Relaxed structures: P-3m1 BaMg2Bi2(0001) on P63/mmc Na3P(0001)

1 cell of BaMg2Bi2(0001) on 1 of Na3P(0001), with [2-1-10] along [11-20]; the film is strained by +0.8% and +0.8% in the plane and −0.5% along its normal. The learned potential PET-MAD placed the film on the substrate, for up to three pairs of terminations. DFT then relaxed up to 6 Å on each side of the interface, with the rest of the substrate held and the rest of the film rigid, and the same atoms of each slab alone.

The interface (3 Ba, 6 Bi, 6 Mg, 18 Na and 6 P atoms), relaxed in r2SCAN+rVV10:
39
Lattice="4.8991 0 0 -2.4495 4.2427 0 0 0 61.44" pbc="T T F"
Na 2.451 1.418 6.592
P -0.002 2.829 8.01
Na 0.001 0 8.076
Na 2.443 1.411 9.523
Na -0.012 2.828 10.913
Na 0 0 12.386
P 2.45 1.414 12.386
Na 0 2.829 13.857
Na 2.45 1.414 15.283
Na 0 0 16.754
P 0 2.829 16.754
Na 2.45 1.414 18.225
Na 0 2.829 19.65
Na 0 0 21.121
P 2.45 1.414 21.121
Na 0 2.829 22.592
Na 2.45 1.414 24.017
Na 0 0 25.488
P 0 2.829 25.488
Na 2.451 1.421 26.955
Na 0.002 2.839 28.367
P 2.451 1.44 29.797
Na 0.002 0.025 30.058
Na 0.002 2.861 31.295
Mg 2.452 1.445 32.399
Bi 0 0.033 33.399
Ba 0.003 2.861 35.622
Bi 2.454 1.447 37.785
Mg 0.005 0.033 38.708
Mg 2.454 1.447 40.728
Bi 0.004 0.033 41.65
Ba 0.004 2.861 43.822
Bi 2.454 1.447 45.994
Mg 0.005 0.033 46.916
Mg 2.454 1.447 48.937
Bi 0.004 0.033 49.858
Ba 0.007 2.865 52.046
Bi 2.453 1.448 54.333
Mg 0.001 0.035 54.865

The strained slab of P-3m1 BaMg2Bi2(0001) alone (3 Ba, 6 Bi and 6 Mg atoms), relaxed in r2SCAN+rVV10:
15
Lattice="4.8991 0 0 -2.4495 4.2427 0 0 0 35.84" pbc="T T F"
Mg 2.441 1.458 6.853
Bi -0.009 0.044 7.41
Ba -0.005 2.869 9.709
Bi 2.446 1.456 11.882
Mg -0.003 0.042 12.805
Mg 2.446 1.456 14.825
Bi -0.004 0.042 15.747
Ba -0.004 2.87 17.918
Bi 2.446 1.456 20.09
Mg -0.003 0.042 21.013
Mg 2.446 1.456 23.033
Bi -0.004 0.042 23.955
Ba -0.001 2.874 26.143
Bi 2.445 1.457 28.43
Mg -0.007 0.044 28.961
